Relaxed structures from a DFT study of a free-standing 0.68 nm thick (111) film of Pt (Fm-3m); 3 atomic layers

They can include metastable forms, forms that only their symmetry keeps from distorting, and reference structures, such as a clean host or a free molecule. Many lattices were held, and may come from another functional.

A film (3 Pt atoms), relaxed in PBEsol:
3
Lattice="2.7698 0 0 1.3849 2.3988 0 0 0 19.5" pbc="T T F"
Pt 2.77 1.599 7.476
Pt 1.385 0.8 9.75
Pt 0 0 12.024
